Relaxed structures: amorphous C95H5 at 3.288 g/cm³

A learned potential made each cell by melting and quenching, and DFT then relaxed it at 0 K.

A cell of the glass, at a fixed density (C100H6), relaxed in r2SCAN+rVV10:
106
Lattice="8.4793 0 0 0 8.4793 0 0 0 8.4793" pbc="T T T"
C 0.952 0.271 0.013
C 1.045 5.516 0.101
C 7.083 6.118 0.133
C 7.33 1.25 0.192
C 2.828 7.258 0.198
C 2.706 2.095 0.326
C 8.003 3.484 0.567
C 0.933 4.07 0.597
C 2.41 5.861 0.553
H 5.213 3.909 0.768
C 8.462 6.276 0.842
C 7.199 8.345 0.828
C 1.909 1.057 0.973
C 4.171 4.077 0.986
C 0.124 7.855 1.009
C 7.874 2.28 1.147
C 6.175 5.788 1.221
C 4.827 6.365 1.263
C 2.807 8.364 1.322
C 4.268 0.373 1.435
C 3.518 2.756 1.414
H 6.234 2.493 2.048
C 4.06 5.207 1.998
C 2.566 5.531 2.022
C 5.042 7.692 2.043
C 6.42 8.159 2.034
C 1.639 4.271 2.088
C 4.337 1.562 2.302
C 8.226 5.726 2.326
C 1.564 1.79 2.354
C 2.429 3.054 2.379
C 6.791 5.577 2.373
C 0.078 2.049 2.479
C 0.478 8.085 2.474
C 2.059 8.045 2.608
C 5.751 1.849 2.783
C 0.482 4.531 3.034
C 6.645 0.604 3.079
C 2.377 6.636 3.12
C 8.119 0.819 3.222
C 4.765 4.797 3.229
C 0.068 6.906 3.221
C 8.279 3.226 3.376
C 2.178 0.837 3.476
C 4.711 7.53 3.471
C 3.525 1.472 3.617
C 3.207 2.985 3.628
C 6.028 5.427 3.617
C 4.578 3.599 3.792
H 7.678 7.143 3.807
H 6.256 0.229 4.021
C 3.566 6.959 3.95
C 5.733 2.603 4.058
C 1.226 6.512 4.093
C 7.049 3.265 4.208
C 5.472 6.641 4.287
C 0.762 5.137 4.42
C 6.678 4.582 4.727
C 8.464 1.128 4.777
C 8.263 2.669 4.847
C 2.53 3.269 4.816
C 1.428 0.627 4.894
C 4.03 1.288 5.057
C 7.867 5.371 5.237
C 1.647 7.488 5.217
C 1.565 4.195 5.316
C 3.153 7.207 5.345
C 5.406 1.887 5.4
H 3.886 5.232 5.424
C 7.361 6.74 5.556
C 3.044 2.285 5.7
C 5.862 6.799 5.73
C 5.567 4.361 5.754
C 3.85 8.444 5.897
C 0.4 3.398 6.048
C 1.953 1.407 6.147
C 3.349 5.858 6.144
C 7.767 0.584 6.171
C 8.133 7.629 6.188
C 6.216 0.861 6.323
C 5.19 3.095 6.393
C 5.282 8.079 6.389
C 2.183 4.953 6.452
C 8.242 4.852 6.562
C 1.041 7.17 6.586
C 5.633 5.481 6.681
C 2.83 0.502 6.95
C 3.751 2.817 6.863
C 0.937 2.314 7.034
C 0.982 5.654 7.063
C 2.791 3.91 7.404
C 4.27 5.735 7.402
H 7.263 7.721 7.43
C 6.981 5.106 7.474
C 0.003 1.168 7.58
C 6.084 2.89 7.566
C 1.929 7.968 7.638
C 3.611 1.5 7.789
C 6.091 1.503 7.906
C 5.209 7.893 7.876
C 6.976 3.761 8.043
C 1.769 3.09 8.119
C 3.474 4.793 8.325
C 6.641 7.508 8.263
C 4.81 0.777 8.444
C 4.287 6.869 8.36

A cell of the glass, at a fixed density (C98H4), relaxed in r2SCAN+rVV10:
102
Lattice="8.4179 0 0 0 8.4179 0 0 0 8.4179" pbc="T T T"
C 7.842 4.112 0.081
C 0.202 1.754 0.171
C 4.413 5.473 0.258
C 4.68 1.09 0.528
C 2.967 5.167 0.601
C 0.557 6.461 0.671
C 2.266 6.557 0.764
C 5.67 7.294 0.919
C 4.289 8.128 0.885
C 3.544 2.041 0.989
C 5.392 3.579 1.014
C 8.346 7.79 1.022
C 6.398 2.549 1.069
C 5.195 6.023 1.407
C 5.868 1.318 1.458
C 7.858 4.299 1.544
H 6.064 5.422 1.464
C 0.426 1.928 1.613
C 4.112 3.237 1.667
C 6.949 7.577 1.732
C 3.105 4.322 1.885
C 2.937 1.189 2.016
C 6.524 3.715 2.024
C 8.407 5.641 1.964
C 1.501 1.099 2.112
H 7.966 1.462 2.125
C 0.439 3.307 2.079
C 2.3 7.223 2.082
C 1.009 8.14 2.114
C 3.504 8.189 2.127
C 6.551 0.396 2.339
C 1.768 3.933 2.427
C 4.745 6.153 2.828
C 7.244 6.537 2.836
C 1.112 5.244 2.914
C 3.545 5.269 3.108
C 2.256 6.183 3.188
C 4.393 7.705 3.237
C 2.333 1.62 3.278
C 5.567 0.255 3.378
C 6.222 3.279 3.429
C 0.525 8.1 3.433
C 1.832 2.99 3.634
C 0.227 3.219 3.59
C 6.002 5.936 3.593
C 7.947 7.304 3.87
C 7.318 2.659 4.033
C 4.868 3.135 3.985
C 0.346 4.649 4.042
H 7.822 5.096 4.252
C 2.68 0.727 4.428
C 3.839 4.346 4.368
C 3.522 7.792 4.449
C 2.228 6.896 4.486
C 1.461 8.244 4.53
C 5.863 0.769 4.729
C 2.448 3.716 4.796
C 7.222 1.519 4.909
C 5.904 5.745 4.942
C 4.858 2.013 5.127
C 1.198 4.631 5.209
C 7.886 7.347 5.224
H 6.808 4.183 5.437
C 3.372 1.543 5.518
C 4.607 5.097 5.565
C 1.697 5.961 5.563
C 0.232 1.396 5.714
C 0.621 8.395 5.71
C 6.72 6.676 5.811
C 4.195 7.672 5.752
C 5.674 7.975 5.758
C 2.555 2.773 5.928
C 0.424 3.92 6.345
C 7.419 1.506 6.393
C 1.13 2.484 6.356
C 7.264 3.94 6.379
C 3.926 6.256 6.381
C 3.698 0.574 6.611
C 5.31 2.435 6.633
C 2.525 5.802 6.74
C 6.814 2.658 6.937
C 1.278 6.612 6.859
C 1.439 8.009 6.864
C 4.584 3.726 6.97
C 3.107 3.411 7.201
C 5.919 8.386 7.159
C 7.233 0.425 7.335
C 6.982 6.219 7.296
C 4.903 1.105 7.421
C 2.652 8.358 7.357
C 6.742 4.773 7.596
C 0.668 4.563 7.677
C 2.318 4.643 7.708
C 0.216 6.035 7.686
C 4.43 6.538 7.704
C 1.383 2.124 7.831
C 5.821 7.121 7.903
C 5.289 4.371 8.136
C 2.641 2.411 8.242
C 8.138 0.356 8.338
C 3.308 7.459 8.329
C 7.405 2.693 8.359

A cell of the glass, at a fixed density (C99H6), relaxed in r2SCAN+rVV10:
105
Lattice="8.4511 0 0 0 8.4511 0 0 0 8.4511" pbc="T T T"
C 2.439 0.8 0.1
C 7.059 4.566 0.222
C 0.213 7.173 0.193
C 2.975 7.8 0.173
C 7.302 0.83 0.257
C 6.539 6.012 0.355
C 0.142 0.192 0.626
C 0.159 4.384 0.557
C 0.448 2.904 0.896
H 5 7.927 0.941
C 5.134 1.511 1.04
C 2.08 2.876 1.088
C 2.869 5.606 1.062
C 4.404 5.558 1.12
C 4.826 4.102 1.17
C 6.308 0.9 1.336
C 2.617 1.505 1.414
C 6.312 3.958 1.391
C 2.453 6.986 1.36
C 0.625 6.581 1.505
H 6.566 2.925 1.557
C 0.643 5.114 1.808
C 6.598 6.226 1.885
C 0.367 0.734 2.028
C 4.074 1.765 1.96
C 5.167 6.481 2.048
C 8.423 2.181 2.161
C 2.125 4.975 2.207
C 4.095 3.348 2.253
C 2.591 3.628 2.376
C 6.49 0.226 2.491
C 7.915 6.93 2.518
C 1.791 0.926 2.581
C 6.681 4.828 2.564
C 2.993 7.124 2.83
C 7.86 8.359 2.831
H 6.305 2.198 3.128
C 8.124 4.818 3.077
C 4.567 7.057 3.192
C 4.483 1.151 3.277
C 2.379 5.871 3.427
C 2.359 8.283 3.439
C 5.374 8.381 3.413
C 8.234 2.501 3.485
C 4.786 3.523 3.612
C 5.474 2.212 3.814
C 5.701 4.708 3.775
C 8.163 6.104 3.77
C 2.167 1.794 3.933
C 2.388 3.26 3.873
C 0.012 3.763 3.991
C 3.314 0.793 4.098
C 8.269 0.056 4.227
C 4.781 5.907 4.287
C 1.101 6.34 4.304
C 3.41 5.317 4.49
C 1.232 7.883 4.469
C 8.311 1.537 4.613
C 3.654 3.74 4.558
H 6.34 4.45 4.627
C 5.948 0.104 4.832
C 1.211 3.892 4.859
C 1.271 1.622 5.126
C 5.926 1.622 5.137
C 7.264 7.957 5.191
C 3.835 0.412 5.425
C 7.017 6.469 5.364
C 1.307 5.367 5.457
C 5.329 6.43 5.608
C 1.49 0.281 5.712
C 2.697 5.524 5.709
C 7.313 1.765 5.831
C 5.009 7.926 5.79
C 4.666 1.763 5.896
C 1.489 2.842 5.958
C 4.033 3.164 5.959
C 2.77 0.14 6.38
C 7.572 0.294 6.424
H 0.647 2.997 6.626
C 0.551 5.689 6.745
C 7.526 5.832 6.651
C 0.566 0.046 6.807
C 2.759 2.764 6.835
C 7.539 2.82 6.95
C 4.717 5.638 6.94
C 5.027 4.145 6.982
C 3.18 5.831 6.99
C 6.8 4.159 7.191
C 3.096 1.29 7.336
C 4.61 1.298 7.268
C 1.019 7.111 7.333
C 2.536 7.277 7.289
C 5.238 8.385 7.295
C 6.753 8.339 7.59
C 1.003 4.857 7.876
C 7.309 6.872 7.94
C 0.902 0.888 8.037
H 6.15 2.405 7.958
C 2.464 4.979 8.141
C 8.256 2.065 8.168
C 2.9 3.514 8.196
C 5.123 2.205 8.262
C 4.45 3.519 8.293
C 5.06 6.175 8.335
C 4.566 7.618 8.428

A cell of the glass, at a fixed density (C97H4), relaxed in r2SCAN+rVV10:
101
Lattice="8.3892 0 0 0 8.3892 0 0 0 8.3892" pbc="T T T"
C 8.282 7.388 0.064
C 1.202 3.555 0.161
C 8.192 3.145 0.338
C 6.857 7.899 0.259
C 7.13 4.154 0.446
C 5.976 6.693 0.385
C 5.638 2.118 0.466
C 1.48 5.804 0.52
C 8.387 5.934 0.456
C 5.701 3.659 0.628
C 4.55 7.136 0.583
C 3.234 1.904 0.749
C 0.759 0.124 0.77
C 3.414 4.609 0.972
C 2.148 8.144 0.964
C 1.877 4.496 1.099
C 3.658 6.135 1.34
C 2.218 6.774 1.403
C 3.167 0.652 1.542
C 7.618 5.154 1.491
C 6.958 0.185 1.608
C 4.531 8.342 1.641
C 5.663 1.042 1.691
C 6.534 6.102 1.743
C 8.326 0.646 1.845
C 3.882 3.623 2.011
C 5.326 3.933 2.063
C 5.612 5.362 2.625
C 4.389 6.12 2.623
C 7.077 7.344 2.567
C 1.386 4.404 2.736
C 8.2 4.484 2.811
C 1.596 6.896 2.835
C 0.378 1.375 2.88
C 6.084 3.047 2.881
C 2.819 0.987 3.006
C 1.674 1.854 3.007
C 4.729 7.582 2.966
C 5.464 1.741 3.102
C 7.373 3.19 3.132
C 0.025 6.94 3.317
C 1.938 3.186 3.539
C 3.441 3.343 3.457
C 2.007 5.654 3.519
C 6.126 7.82 3.633
C 4.006 1.89 3.677
C 3.501 5.789 3.743
C 2.424 8.005 3.653
C 7.791 1.916 3.826
C 7.836 5.491 3.902
C 6.426 1.005 4.019
C 6.341 5.603 3.979
C 3.695 7.305 4.083
C 3.783 4.544 4.585
C 0.223 7.652 4.643
H 8.008 0.134 4.666
C 5.936 6.859 4.811
C 1.567 8.166 4.774
C 1.484 2.824 5.023
H 5.908 4.504 5.004
C 1.637 5.55 4.976
C 0.04 2.477 5.077
C 4.001 1.753 5.193
C 0.154 5.426 5.303
C 4.514 7.401 5.319
C 6.144 1.007 5.485
C 4.942 4.338 5.566
C 2.669 4.696 5.559
C 2.574 1.773 5.709
C 4.735 0.549 5.775
C 8.225 6.778 5.833
C 1.893 0.501 5.868
C 7.597 3.099 5.947
C 4.869 2.91 6.021
C 6.773 6.976 6.079
C 1.951 3.663 6.217
C 6.863 0.049 6.34
C 6.291 2.344 6.265
C 2.649 5.95 6.305
H 7.881 0.389 6.401
C 8.126 4.443 6.51
C 4 6.576 6.538
C 2.668 2.626 6.948
C 4.917 5.288 6.888
C 1.238 0.174 7.008
C 0.629 7.18 7.111
C 1.076 4.367 7.157
C 4.726 0.457 7.329
C 4.077 2.947 7.294
C 6.241 5.989 7.337
C 1.607 5.877 7.381
C 6.256 0.366 7.598
C 7.415 5.121 7.679
C 4.016 7.585 7.672
C 6.598 1.765 7.755
H 2.98 7.863 7.857
C 0.872 1.166 8.057
C 7.996 2.002 8.097
C 4.445 4.226 8.087
C 4.367 1.794 8.167
C 1.985 2.26 8.264

A cell of the glass, at a fixed density (C99H6), relaxed in r2SCAN+rVV10:
105
Lattice="8.4511 0 0 0 8.4511 0 0 0 8.4511" pbc="T T T"
C 5.773 7.427 0.009
C 2.296 7.684 0.053
C 1.603 0.513 0.199
C 1.146 6.549 0.213
C 2.276 4.254 0.295
C 7.519 1.098 0.36
C 7.074 6.664 0.41
C 0.155 0.095 0.495
C 6.817 4.257 0.548
C 6.155 0.458 0.623
H 3.974 0.143 0.827
C 4 1.961 0.771
C 4.679 6.68 0.785
C 5.444 2.03 0.895
C 3.512 7.66 1.002
C 3.147 5.157 1.078
C 0.863 2.368 1.176
H 4.824 3.97 1.308
C 1.899 1.251 1.46
C 1.493 3.616 1.491
C 8.004 2.022 1.742
C 0.931 6.054 1.664
C 3.251 1.651 1.797
C 7.336 4.376 1.944
C 4.212 4.601 1.889
C 0.502 4.658 2.025
C 7.034 6.814 1.954
C 6.14 8.211 1.987
C 0.277 8.279 2.01
C 2.341 6.101 2.167
H 5.131 7.93 2.164
C 5.015 5.798 2.254
C 2.819 7.539 2.315
C 1.653 0.183 2.426
C 5.877 2.254 2.407
C 8.428 6.935 2.424
C 7.213 3.031 2.564
C 6.492 5.537 2.596
C 7.926 0.895 2.692
C 6.428 0.835 2.903
C 2.243 3.368 2.946
C 3.724 3.89 3.037
C 3.768 1.551 3.25
C 4.687 2.718 3.299
C 1.27 4.43 3.4
C 2.235 5.544 3.649
C 3.62 7.616 3.675
C 4.374 0.364 3.793
C 1.575 0.69 3.811
C 4.492 6.302 3.778
C 0.014 0.848 4.021
C 2.384 1.983 3.975
C 0.193 6.777 3.953
C 3.652 5 4.106
C 6.642 5.364 4.143
C 7.704 3.202 4.245
C 5.776 0.514 4.253
C 1.594 6.669 4.285
C 0.389 4.243 4.537
C 5.258 3.019 4.601
C 2.246 7.918 4.587
C 8.074 7.978 4.616
C 6.462 3.925 4.726
C 8.04 5.588 4.674
C 5.747 6.41 4.737
C 6.522 7.805 4.899
C 7.764 1.844 4.952
C 6.039 1.688 5.108
C 4.024 4.097 5.33
C 2.417 2.232 5.401
C 1.325 4.26 5.765
C 2.695 3.554 6.001
C 0.286 8.218 5.978
C 1.87 8.246 6.018
C 0.029 1.311 6.224
C 6.383 4.022 6.246
C 8.084 5.869 6.221
C 5.541 6.021 6.241
C 1.686 1.318 6.254
H 3.232 5.644 6.279
C 4.963 4.609 6.388
C 6.605 7.916 6.399
C 5.562 1.767 6.485
C 0.858 5.14 6.646
H 6.67 0.49 6.726
C 6.834 5.321 6.789
C 7.975 7.301 6.784
C 4.147 8.261 6.842
C 4.307 1.207 6.919
C 5.385 7.368 6.993
C 6.478 2.753 7.143
C 2.809 7.571 7.088
C 2.994 6.064 7.234
C 7.863 1.918 7.538
C 3.192 3.511 7.615
C 1.88 1.594 7.679
H 0.745 3.525 7.798
C 4.521 4.267 7.771
C 1.679 5.448 7.809
C 3.364 2.046 7.868
C 0.71 2.511 8.113
C 6.934 5.343 8.258
C 8.309 7.27 8.254
C 5.865 3.245 8.414
C 3.995 5.639 8.388

A cell of the glass, at a fixed density (C100H6), relaxed in r2SCAN+rVV10:
106
Lattice="8.4793 0 0 0 8.4793 0 0 0 8.4793" pbc="T T T"
C 1.415 0.427 0.108
H 3.314 7.623 0.177
C 3.977 8.442 0.18
C 1.883 6.408 0.304
C 7.345 4.089 0.427
C 3.394 5.871 0.58
C 7.794 6.338 0.726
C 5.352 2.174 0.828
C 7.87 2.755 0.816
C 4.968 3.66 0.785
C 8.469 4.984 0.751
C 6.289 6.062 0.762
C 7.078 0.405 1.246
C 2.801 4.624 1.188
C 6.221 4.613 1.191
C 6.717 1.904 1.392
C 3.008 2.122 1.403
C 4.434 0.138 1.609
C 1.201 0.46 1.64
C 3.724 3.574 1.614
C 1.427 6.614 1.746
C 4.114 6.385 1.787
C 4.252 1.506 1.939
C 5.607 6.731 1.87
C 8.42 6.944 1.874
C 0.368 2.91 2.039
C 5.881 8.19 1.976
C 8.283 8.419 2.055
C 1.603 1.824 2.159
C 0.556 4.472 2.163
C 1.895 5.24 2.273
C 3.59 7.665 2.375
C 2.04 7.825 2.369
C 6.533 4.779 2.668
H 7.974 6.503 2.727
C 6.577 2.373 2.873
C 4.35 3.834 2.981
C 4.184 5.32 3.021
C 5.685 5.88 3.122
C 7.971 2.564 3.277
H 1.836 3.688 3.34
C 5.879 3.665 3.274
C 8.185 4.843 3.44
C 6.288 0.042 3.475
C 7.94 0.018 3.543
C 2.782 5.582 3.465
C 4.372 1.617 3.555
C 1.562 1.672 3.744
C 5.904 1.447 3.809
C 3.948 7.653 3.816
C 1.727 7.771 3.897
C 0.033 1.398 3.999
C 3.712 2.945 4.005
C 2.154 3.022 4.093
C 7.883 3.673 4.33
C 2.762 6.77 4.314
C 3.729 0.514 4.391
C 0.404 5.802 4.355
C 0.315 7.372 4.37
C 5.397 7.667 4.394
C 2.222 0.582 4.538
C 5.917 6.337 4.473
C 6.378 3.988 4.748
C 6.382 1.754 5.282
C 8.078 1.701 5.394
C 4.117 3.3 5.385
C 1.675 3.568 5.418
H 4.102 4.402 5.412
C 6.25 5.405 5.355
C 4.732 0.02 5.517
C 0.135 3.148 5.561
C 1.359 5.186 5.598
C 5.657 3.063 5.664
C 2.432 6.347 5.791
C 0.186 7.58 5.882
C 1.827 0.565 6.025
C 5.726 0.856 6.182
C 0.287 0.678 6.276
C 2.855 3.009 6.329
C 1.604 7.53 6.454
C 4.364 7.517 6.521
H 3.76 1.228 6.565
C 3.721 6.336 6.587
C 2.769 1.495 6.835
C 6.618 5.661 6.823
C 7.99 6.42 6.808
C 8.254 3.701 6.889
C 0.519 5.148 6.882
C 5.744 3.263 7.144
C 6.939 4.166 7.416
C 6.199 0.449 7.497
C 3.125 3.693 7.561
C 5.126 7.846 7.744
C 0.183 1.02 7.763
C 5.579 1.828 7.781
C 4.303 5.605 7.822
C 4.553 4.017 7.854
C 5.624 6.346 7.935
C 0.156 2.512 7.994
C 1.302 7.511 7.989
C 8.187 7.202 8.065
C 7.487 0.135 8.223
H 1.19 2.752 8.244
C 1.139 5.112 8.24
C 2.811 1.119 8.372
C 2.212 4.155 8.429
